Crystal record: LiCd2AlTe4 (I-42m)

LiCd2AlTe4 was modelled from AgCd2AlTe4 (I-42m; itself a constructed crystal) by replacing Ag by Li.

How was it computed?
PBEsol: plane-wave DFT (VASP), gave the structure
HSE06: hybrid DFT (VASP), relaxed for itself
MACE-MPA-0+D3(BJ): machine-learned potential, relaxed for itself

Computing times, on virtual CPUs of a shared Intel Xeon server
Method | k-points | One run
PBEsol (VASP) | 6×6×6 | not given
r2SCAN (GPAW) | 6×6×6 | 1.9 min on 6 CPUs
PBE0 (VASP) | 3×3×3 | not given
HSE06 (VASP) | 3×3×3 | not given
MACE-MPA-0+D3(BJ) | n/a | under 1 s on 1 CPU
One run is the wall time to compute the 8-atom cell from scratch, at fixed geometry with those k-points, plus any analysis of its bands, orbitals and charges, which differs between methods. Semilocal runs correct the energies, forces and stresses of PBE0 (VASP) and HSE06 (VASP) for a coarse k-mesh, and a single run's time leaves them out.

Spin-orbit coupling is left out of the properties listed below, though the crystal holds Te. The HSE06 k-mesh is coarse, which can put its gap about 0.05 eV off.

Where are the atoms?
The crystal is tetragonal (I-42m). Its primitive cell in fractional coordinates:
a, b, c = 7.66, 7.66, 7.66 Å; α, β, γ = 130.39°, 130.39°, 72.79°
Al 0.5 0.5 0
Li 0 0 0
Cd 0.25 0.75 0.5
Cd 0.75 0.25 0.5
Te 0.1417 0.6264 0
Te 0.3736 0.3736 0.5153
Te 0.6264 0.1417 0
Te 0.8583 0.8583 0.4847

What does the calculation predict?
Property | Method and value
Band gap (eV) | PBEsol gives 1.54, HSE06 gives 2.39
Formation energy (eV/atom) | PBEsol gives −0.521, HSE06 gives −0.721, MACE-MPA-0+D3(BJ) gives −0.508
Volume per atom (Å³) | PBEsol gives 31.84, HSE06 gives 32.64, MACE-MPA-0+D3(BJ) gives 31.91
Bulk modulus (GPa) | PBEsol gives 35, MACE-MPA-0+D3(BJ) gives 34

In PBEsol the gap is direct; the valence edge is mainly Te p; the conduction edge is mainly Te s and Cd s. PBE0 typically makes a semiconductor's gap 0.5 eV too wide. The hybrid PBE0 in the program VASP disagrees on the band gap, giving 3.00 eV.

What is known of its stability?
At 0 K, PBEsol finds no imaginary vibration at the zone centre.